Crystal record: NaAgSc2Te2Se2 (P4/mmm)

This crystal was modelled from NaLiSc2Te4 (P4/mmm; itself a randomly generated crystal) by replacing Li by Ag, then replacing 50% of the Te by Se in an ordered pattern.

Method
Structure relaxed by r2SCAN in our DFT code. Relaxed separately: PBE (VASP), the machine-learned potential PET-MAD-S 1.6 and PBEsol (GPAW).

Computing times, on virtual CPUs of a shared Intel Xeon (Granite Rapids) server
Method | k-points | One run
r2SCAN (our DFT code) | 6×6×6 | 2.3 min on 1 CPU
r2SCAN (VASP) | 6×6×6 | not given
PBE (VASP) | 6×6×6 | not given
PBEsol (GPAW) | 6×6×6 | not given
MS2 (VASP) | 6×6×6 | not given
PET-MAD-S 1.6 | n/a | under 1 s on 1 CPU
One run is the wall time to compute the 8-atom cell from scratch, at fixed geometry with those k-points, plus any analysis of its bands, orbitals and charges, which differs between methods.

The density of states is a broadened average over interpolated bands, and can be 20% or more from the value at the Fermi level itself.

Structure
{"space_group": "P4/mmm (No. 123)", "abc_angstrom": [5.713, 5.713, 5.887], "angles": [90, 90, 90], "sites": [["Ag", "1b", 0, 0, 0.5], ["Na", "1d", 0.5, 0.5, 0.5], ["Sc", "2f", 0, 0.5, 0], ["Se", "1c", 0.5, 0.5, 0], ["Te", "2e", 0, 0.5, 0.5], ["Se", "1a", 0, 0, 0]]}

Stability
At 0 K, PET-MAD-S 1.6 finds it unstable, with imaginary vibration at the zone centre (down to 29i cm⁻¹). Its r2SCAN energy of mixing from NaAgSc2Te4 and NaAgSc2Se4 in the P4/mmm structure is +27 meV/atom.

Properties
Formation energy (eV/atom): r2SCAN gives −1.168, PBE gives −0.969, PET-MAD-S 1.6 gives −1.187, PBEsol gives −0.980
Volume per atom (Å³): r2SCAN gives 24.01, PBE gives 24.31, PET-MAD-S 1.6 gives 24.15, PBEsol gives 23.09
Bulk modulus (GPa): PET-MAD-S 1.6 gives 66
Density of states within 0.4 eV of E_F (states/eV per atom): r2SCAN gives 0.25, PBE gives 0.29, PBEsol gives 0.28

It has no band gap in r2SCAN.